Relaxed surfaces of CdBeO2 (I-42d)

Miller indices refer to the conventional cell with roughly a = 4.7 Å, c = 7.8 Å. A slab's termination, or an adsorbate's site, needn't be the most stable one. Unless it was free, the lattice is the bulk crystal's, which may come from another functional.

A (102) slab with CO added as an adsorbate (24 Be, 1 C, 24 Cd and 49 O atoms), relaxed in r2SCAN with the first 48 atoms held:
98
Lattice="9.2961 0 0 0 12.0504 0 0 0 22.3632" pbc="T T F"
O 3.704 1.816 5.976
O 8.352 1.816 5.976
O 3.079 10.464 6.157
O 7.727 10.464 6.157
Cd 4.582 11.972 6.205
Cd 9.23 11.972 6.205
Cd 4.482 8.886 6.335
Cd 9.13 8.886 6.335
O 4.086 4.46 6.363
O 8.734 4.46 6.363
Be 4.473 2.997 6.572
Be 9.121 2.997 6.572
O 3.469 7.051 6.605
O 8.117 7.051 6.605
Be 4.478 5.908 6.667
Be 9.126 5.908 6.667
Cd 2.368 1.216 7.591
Cd 7.016 1.216 7.591
Cd 2.283 4.329 7.553
Cd 6.931 4.329 7.553
O 1.112 6.141 7.552
O 5.76 6.141 7.552
Be 2.35 10.237 7.618
Be 6.998 10.237 7.618
Be 2.311 7.265 7.711
Be 6.959 7.265 7.711
O 1.605 8.76 7.651
O 6.253 8.76 7.651
O 0.809 2.724 7.772
O 5.457 2.724 7.772
O 1.208 11.417 7.911
O 5.856 11.417 7.911
O 3.514 10.303 8.827
O 8.162 10.303 8.827
O 3.987 0.918 9.147
O 8.635 0.918 9.147
Be 0.016 11.456 9.135
Be 4.664 11.456 9.135
Be 0.014 2.436 9.241
Be 4.662 2.436 9.241
Cd 0.071 8.454 9.241
Cd 4.719 8.454 9.241
O 3.031 7.02 9.265
O 7.679 7.02 9.265
O 3.449 3.565 9.405
O 8.097 3.565 9.405
Cd 4.602 5.432 9.371
Cd 9.25 5.432 9.371
Cd 2.285 0.688 10.483
Cd 6.961 0.719 10.509
O 1.13 2.531 10.453
O 5.802 2.557 10.47
Be 2.357 3.665 10.616
Be 7.008 3.717 10.632
O 0.704 11.099 10.616
O 5.379 11.207 10.591
O 1.675 5.175 10.685
O 6.283 5.191 10.71
Be 2.369 6.671 10.74
Be 6.98 6.663 10.685
Cd 2.43 9.702 10.746
Cd 6.988 9.732 10.69
O 5.89 7.864 11.043
O 1.188 7.844 11.089
O 8.219 6.654 11.813
O 3.527 6.776 11.881
O 3.171 3.371 12.064
O 7.88 3.523 12.111
Be 9.267 7.788 12.055
Be 4.641 11.006 12.079
Be 4.661 7.913 12.178
O 4.04 9.468 12.196
Be 0.108 11.035 12.159
O 3.439 0.074 12.289
Cd 9.279 1.876 12.329
Cd 4.639 4.968 12.34
O 8.16 12.047 12.328
Cd 4.696 1.838 12.35
Cd 0.264 4.949 12.404
O 8.62 9.405 12.362
Be 2.182 0.301 13.215
Be 6.89 0.262 13.228
O 5.751 11.285 13.227
Be 2.262 3.243 13.341
Be 6.875 3.221 13.289
O 1.264 11.101 13.259
O 6.547 1.736 13.498
O 1.772 1.767 13.561
Cd 6.978 6.289 13.602
O 5.254 7.533 13.704
C 8.527 9.004 13.665
O 9.173 7.893 13.806
O 6.075 4.385 13.866
O 1.755 4.606 13.911
Cd 2.35 9.339 13.969
Cd 2.637 6.629 14.074
Cd 5.605 9.5 14.248
O 7.898 9.603 14.532

A (102) slab (24 Be, 24 Cd and 48 O atoms), relaxed in r2SCAN with the first 48 atoms held:
96
Lattice="9.2961 0 0 0 12.0504 0 0 0 22.3632" pbc="T T F"
O 3.704 1.816 5.976
O 8.352 1.816 5.976
O 3.079 10.464 6.157
O 7.727 10.464 6.157
Cd 4.582 11.972 6.205
Cd 9.23 11.972 6.205
Cd 4.482 8.886 6.335
Cd 9.13 8.886 6.335
O 4.086 4.46 6.363
O 8.734 4.46 6.363
Be 4.473 2.997 6.572
Be 9.121 2.997 6.572
O 3.469 7.051 6.605
O 8.117 7.051 6.605
Be 4.478 5.908 6.667
Be 9.126 5.908 6.667
Cd 2.368 1.216 7.591
Cd 7.016 1.216 7.591
Cd 2.283 4.329 7.553
Cd 6.931 4.329 7.553
O 1.112 6.141 7.552
O 5.76 6.141 7.552
Be 2.35 10.237 7.618
Be 6.998 10.237 7.618
Be 2.311 7.265 7.711
Be 6.959 7.265 7.711
O 1.605 8.76 7.651
O 6.253 8.76 7.651
O 0.809 2.724 7.772
O 5.457 2.724 7.772
O 1.208 11.417 7.911
O 5.856 11.417 7.911
O 3.514 10.303 8.827
O 8.162 10.303 8.827
O 3.987 0.918 9.147
O 8.635 0.918 9.147
Be 0.016 11.456 9.135
Be 4.664 11.456 9.135
Be 0.014 2.436 9.241
Be 4.662 2.436 9.241
Cd 0.071 8.454 9.241
Cd 4.719 8.454 9.241
O 3.031 7.02 9.265
O 7.679 7.02 9.265
O 3.449 3.565 9.405
O 8.097 3.565 9.405
Cd 4.602 5.432 9.371
Cd 9.25 5.432 9.371
Cd 2.278 0.668 10.493
Cd 6.928 0.667 10.495
O 1.126 2.536 10.461
O 5.774 2.534 10.459
Be 2.339 3.665 10.624
Be 6.985 3.663 10.623
Cd 2.396 9.698 10.622
Cd 7.042 9.695 10.62
O 0.706 11.132 10.6
O 5.355 11.131 10.6
O 1.663 5.183 10.717
O 6.309 5.182 10.718
Be 2.339 6.696 10.729
Be 6.986 6.694 10.729
O 1.192 7.85 11.038
O 5.837 7.847 11.037
O 3.532 6.735 11.956
O 8.18 6.735 11.951
O 3.136 3.381 12.094
O 7.782 3.376 12.092
Be 0.026 7.917 12.242
Be 4.676 7.917 12.246
O 3.929 9.393 12.217
O 8.575 9.394 12.211
Be 4.634 10.889 12.155
Be 9.282 10.889 12.154
Cd 4.609 1.773 12.31
Cd 9.258 1.772 12.313
Cd 0.044 4.885 12.271
Cd 4.696 4.888 12.282
O 3.436 12.013 12.314
O 8.083 12.013 12.318
Be 2.153 0.196 13.198
Be 6.8 0.198 13.201
Be 2.151 3.106 13.294
Be 6.8 3.107 13.295
O 1.144 11.103 13.259
O 5.791 11.106 13.261
O 1.763 1.644 13.506
O 6.408 1.645 13.507
Cd 2.156 9.267 13.529
Cd 6.805 9.273 13.531
Cd 2.253 6.182 13.659
Cd 6.912 6.184 13.662
O 0.75 7.69 13.706
O 5.408 7.689 13.707
O 1.379 4.287 13.891
O 6.036 4.29 13.895

A (102) slab (16 Be, 16 Cd and 32 O atoms), relaxed in r2SCAN+rVV10:
64
Lattice="4.6471 0 0 0 12.0024 0 0 0 25.2575" pbc="T T F"
O 3.661 1.797 7.252
O 3.075 10.441 7.404
Cd 4.485 8.866 7.549
Cd 4.59 11.936 7.488
O 4.043 4.434 7.626
Be 4.445 2.976 7.823
O 3.458 7.037 7.779
Be 4.452 5.886 7.87
O 1.095 6.118 8.744
Cd 2.266 4.305 8.842
Cd 2.367 1.205 8.907
Be 2.303 7.23 8.891
O 1.604 8.725 8.87
Be 2.356 10.194 8.856
O 0.792 2.703 9.017
O 1.212 11.359 9.182
O 3.531 10.244 10.065
O 3.989 0.891 10.425
O 3.015 6.949 10.421
Cd 0.059 8.379 10.432
Be 0.031 11.396 10.394
Be 0.017 2.399 10.474
Cd 4.595 5.388 10.564
O 3.46 3.519 10.687
O 1.15 2.483 11.664
Cd 2.321 0.626 11.847
Cd 2.381 9.618 11.816
Be 2.338 3.61 11.901
O 1.648 5.117 11.916
Be 2.341 6.619 11.892
O 0.73 11.081 11.864
O 1.205 7.768 12.214
O 3.528 6.642 13.044
O 3.971 9.294 13.342
Cd 4.644 1.782 13.411
O 3.054 3.33 13.394
Cd 0.057 4.792 13.441
Be 0.017 7.791 13.366
Be 0.014 10.8 13.357
O 3.473 11.928 13.593
O 1.136 10.891 14.571
Cd 2.272 9.022 14.694
Be 2.34 0.009 14.783
O 1.665 1.517 14.833
Cd 2.382 6.032 14.825
O 0.691 7.461 14.836
Be 2.354 3.015 14.863
O 1.207 4.166 15.192
O 3.536 3.051 16.075
O 3.115 11.707 16.24
Cd 0.044 1.203 16.351
Be 0.032 4.216 16.401
O 3.927 5.686 16.387
Be 4.626 7.18 16.366
Cd 4.589 10.105 16.415
O 3.419 8.292 16.514
Be 2.129 8.525 17.388
Be 2.122 11.434 17.434
O 1.134 7.373 17.478
O 1.72 9.976 17.632
Cd 2.162 5.545 17.709
Cd 2.267 2.474 17.77
O 0.751 3.969 17.853
O 1.338 0.611 18.005

A (110) slab (8 Be, 8 Cd and 16 O atoms), relaxed in r2SCAN+rVV10:
32
Lattice="5.0216 0 0 -0.7211 4.9696 0 0 0 26.5359" pbc="T T F"
O -0.201 4.095 7.266
Cd 2.354 0.107 7.495
Be 4.594 2.677 7.808
O 3.189 2.012 7.874
O 0.644 2.069 8.802
Be 2.208 2.462 9.136
Cd 4.899 0.069 9.175
O 2.275 4.064 9.468
O 2.701 1.59 10.479
Cd -0.326 2.507 10.815
Be 1.789 4.934 10.791
O 0.206 4.603 11.117
O 2.726 4.554 12.11
Cd 2.178 2.427 12.449
Be -0.719 4.956 12.442
O 0.144 1.601 12.776
O -0.216 4.086 13.76
Be -0.359 2.471 14.094
Cd 1.817 4.912 14.087
O 3.086 2.069 14.426
O 0.567 2.118 15.418
Cd 0.035 0.022 15.721
Be 2.15 2.45 15.745
O 2.34 4.074 16.057
O 2.636 1.579 17.068
Cd 4.538 2.554 17.361
Be 1.847 4.947 17.4
O 0.284 4.554 17.734
Be 4.954 0.193 18.728
O 2.829 4.497 18.662
Cd 1.994 2.591 19.041
O 0.16 1.61 19.27

A (103) slab (20 Be, 20 Cd and 40 O atoms), relaxed in r2SCAN+rVV10 with the first 30 atoms held:
80
Lattice="8.2709 0 0 2.611 8.9199 0 0 0 25.4951" pbc="T T F"
Be 2.181 1.783 10.802
Be 3.487 6.243 10.802
O 3.532 2.598 11.302
O 4.838 7.058 11.302
Cd 5.011 0.954 11.358
Cd 6.317 5.414 11.358
O 6.882 2.099 11.636
O 8.188 6.559 11.636
Cd 7.841 0.126 11.914
Cd 9.146 4.586 11.914
O 1.702 0.712 11.97
O 3.007 5.172 11.97
Be 3.706 3.757 12.47
Be 5.011 8.217 12.47
O 5.317 4.014 12.748
O 6.622 8.474 12.748
Be 6.535 2.929 13.025
Be 7.841 7.389 13.025
O 7.886 3.744 13.525
O 9.192 8.204 13.525
Cd 1.095 2.101 13.581
Cd 2.4 6.561 13.581
O 2.966 3.246 13.859
O 4.271 7.706 13.859
Cd 3.924 1.272 14.137
Cd 5.23 5.732 14.137
O 6.056 1.859 14.193
O 7.362 6.319 14.193
Be 6.754 0.444 14.693
Be 8.06 4.904 14.693
O 6.763 0.325 7.041
Cd 8.478 1.585 7.127
O 2.072 2.534 7.442
Cd 9.736 7.233 7.516
O 3.634 7.313 7.683
Be 3.146 1.681 8.226
O 4.692 1.726 8.303
Be 4.459 6.196 8.331
O 6.022 6.141 8.38
Be 6.069 0.848 8.46
Be 7.24 5.336 8.842
Cd 1.841 4.162 8.921
O 8.712 5.908 8.912
O 7.416 1.54 9.14
Cd 3.226 8.776 9.276
O 2.51 0.897 9.449
O 3.724 5.291 9.397
Cd 4.87 3.423 9.608
Cd 6.207 7.948 9.573
O 6.986 4.077 9.735
O 8.304 8.489 9.664
Be 7.664 2.633 10.252
Be 8.94 7.101 10.26
O 0.988 2.885 10.539
O 2.248 7.286 10.555
O 8.362 0.652 14.932
O 9.654 5.191 14.962
Be 2.583 4.118 15.244
Be 3.931 8.56 15.232
O 2.602 0.443 15.803
O 3.944 4.998 15.793
Cd 5.317 3.292 15.906
Cd 6.736 7.802 15.89
O 7.247 4.338 16.018
O 8.707 8.684 16.124
Cd 8.289 2.444 16.195
O 2.178 3.044 16.325
Cd 9.662 6.707 16.592
O 3.497 7.446 16.603
Be 4.453 6.189 16.692
Be 2.936 1.714 16.981
O 4.551 1.699 17.072
Be 5.899 0.946 17.179
Be 7.191 5.318 17.242
O 5.914 6.223 17.199
O 7.198 1.459 17.828
Cd 0.681 0.195 17.981
O 8.542 5.448 18.031
O 2.11 1.667 18.428
Cd 1.329 3.638 18.352

A (101) slab (12 Be, 12 Cd and 24 O atoms), relaxed in r2SCAN+rVV10:
48
Lattice="4.6471 0 0 0 8.9034 0 0 0 26.2716" pbc="T T F"
O 2.91 7.509 7.175
Cd 3.118 0.655 7.55
Cd 4.496 6.301 7.775
O 3.556 4.48 8.615
O 1.193 8.879 8.601
Be 2.199 7.619 8.684
Be 4.497 3.344 8.984
O 4.008 1.844 9.074
O 1.55 6.235 9.167
Be 2.316 4.848 9.606
Be 0.089 0.369 9.662
O 1.17 3.649 9.758
O 3.483 8.126 9.765
Cd 2.304 1.924 10.485
Cd 4.613 6.448 10.698
O 0.677 0.604 11.159
O 2.984 5.057 11.18
Cd 2.301 8.086 11.65
Cd 4.621 3.636 11.683
O 3.423 1.966 12.466
Be 4.607 0.81 12.62
O 1.124 6.439 12.562
Be 2.289 5.271 12.677
O 1.59 3.849 13.136
O 3.917 8.301 13.136
Be 2.289 2.427 13.595
O 1.124 1.259 13.709
Be 4.607 6.888 13.651
O 3.423 5.732 13.806
Cd 4.621 4.062 14.589
Cd 2.301 8.516 14.622
O 2.984 2.641 15.091
O 0.677 7.094 15.113
Cd 4.613 1.25 15.573
Cd 2.304 5.774 15.786
O 1.17 4.049 16.514
O 3.483 8.476 16.506
Be 0.089 7.329 16.61
Be 2.316 2.85 16.666
O 1.55 1.463 17.104
O 4.008 5.854 17.198
Be 4.497 4.354 17.288
Be 2.199 0.079 17.588
O 3.556 3.218 17.657
O 1.193 7.722 17.671
Cd 4.496 1.397 18.496
Cd 3.118 7.043 18.722
O 2.91 0.189 19.097

A (110) slab (12 Be, 12 Cd and 24 O atoms), relaxed in r2SCAN+rVV10 with the first 16 atoms held:
48
Lattice="5.0216 0 0 -0.7211 4.9696 0 0 0 33.1079" pbc="T T F"
O -0.218 4.101 13.762
Cd 2.511 0 14.089
Be -0.361 2.485 14.089
O 3.082 2.111 14.417
O 0.572 2.111 15.405
Cd 0 0 15.732
Be 2.15 2.485 15.732
O 2.293 4.101 16.06
O 2.654 1.616 17.048
Be 2.511 0 17.375
Cd -0.361 2.485 17.375
O 0.211 4.596 17.703
O 2.722 4.596 18.691
Be 0 0 19.018
Cd 2.15 2.485 19.018
O 0.143 1.616 19.346
O -0.211 4.111 7.267
Cd 2.342 0.127 7.497
Be 4.584 2.694 7.808
O 3.179 2.03 7.876
O 0.635 2.085 8.8
Be 2.197 2.482 9.137
Cd 4.891 0.082 9.176
O 2.263 4.084 9.472
O 2.687 1.612 10.482
Cd -0.335 2.518 10.813
Be 1.778 4.958 10.795
O 0.195 4.615 11.12
O 2.714 4.586 12.118
Be 5.015 0.002 12.446
Cd 2.164 2.47 12.444
O 0.143 1.617 12.774
O -0.218 4.102 20.334
Be 4.655 2.487 20.662
Cd 1.803 4.955 20.663
O 3.075 2.102 20.99
O 0.556 2.131 21.988
Cd 0.025 0.033 22.295
Be 2.138 2.473 22.313
O 2.326 4.097 22.626
O 2.624 1.599 23.636
Cd 4.53 2.567 23.932
Be 1.836 4.967 23.971
O 0.275 4.569 24.308
O 2.819 4.515 25.232
Be 4.944 0.209 25.3
Cd 1.981 2.611 25.611
O 0.149 1.627 25.841

A (102) slab (24 Be, 24 Cd and 48 O atoms), relaxed in r2SCAN+rVV10 with the first 32 atoms held:
96
Lattice="4.6471 0 0 0 12.0024 0 0 0 31.1383" pbc="T T F"
O 3.485 6.664 13.071
Cd 0 1.805 13.364
O 3.022 3.305 13.364
Cd 0 4.805 13.364
Be 0 7.806 13.364
O 3.948 9.306 13.364
Be 0 10.806 13.364
O 3.485 11.948 13.657
O 1.162 10.866 14.541
Be 2.324 0.005 14.834
O 1.625 1.506 14.834
Be 2.324 3.006 14.834
Cd 2.324 6.007 14.834
O 0.699 7.507 14.834
Cd 2.324 9.007 14.834
O 1.162 4.148 15.127
O 3.485 3.066 16.011
Cd 0 1.207 16.304
Be 0 4.207 16.304
O 3.948 5.708 16.304
Be 0 7.208 16.304
Cd 0 10.209 16.304
O 3.022 11.709 16.304
O 3.485 8.35 16.597
O 1.162 7.268 17.481
Cd 2.324 2.408 17.774
O 0.699 3.908 17.774
Cd 2.324 5.409 17.774
Be 2.324 8.409 17.774
O 1.625 9.91 17.774
Be 2.324 11.41 17.774
O 1.162 0.549 18.067
O 3.612 1.801 7.255
O 3.054 10.445 7.432
Cd 4.561 11.952 7.498
O 4.032 4.438 7.596
Cd 4.47 8.875 7.551
Be 4.418 2.976 7.802
Be 4.442 5.889 7.846
O 3.448 7.043 7.78
O 1.091 6.111 8.715
Cd 2.252 4.291 8.807
Cd 2.338 1.194 8.931
Be 2.287 7.229 8.89
O 1.581 8.72 8.878
Be 2.327 10.193 8.882
O 0.768 2.699 8.991
O 1.172 11.352 9.192
O 3.482 10.256 10.108
O 3.963 0.898 10.433
O 2.996 6.948 10.422
Cd 0.021 8.402 10.431
Be 0.001 11.4 10.408
Be 0.001 2.402 10.452
Cd 4.589 5.402 10.52
O 3.455 3.532 10.665
O 1.151 2.472 11.621
Cd 2.323 0.608 11.887
Be 2.322 3.605 11.872
O 1.632 5.113 11.896
Be 2.316 6.621 11.889
Cd 2.34 9.607 11.88
O 0.705 11.096 11.876
O 1.16 7.755 12.197
O 3.484 11.461 18.941
Be 4.639 0.592 19.249
O 3.955 2.101 19.242
Be 4.645 3.609 19.267
Cd 0 6.605 19.251
O 3.028 8.12 19.262
Cd 0.017 9.609 19.258
O 3.475 4.742 19.518
O 1.131 3.681 20.473
Cd 2.265 1.811 20.618
O 0.673 0.266 20.716
Be 2.325 4.811 20.687
O 1.639 6.316 20.705
Be 2.324 7.816 20.73
Cd 2.345 10.814 20.707
O 1.159 8.96 21.031
O 3.495 7.864 21.947
O 3.091 4.515 22.148
Cd 0.015 6.02 22.207
Be 4.61 11.987 22.248
Cd 4.575 2.922 22.331
Be 0.003 9.023 22.257
O 3.905 10.495 22.26
O 3.415 1.103 22.424
Be 2.119 1.325 23.292
Be 2.095 4.237 23.336
O 1.125 0.171 23.358
O 1.708 2.776 23.542
Cd 2.237 7.264 23.64
Cd 2.147 10.341 23.587
O 0.731 8.77 23.706
O 1.288 5.412 23.883
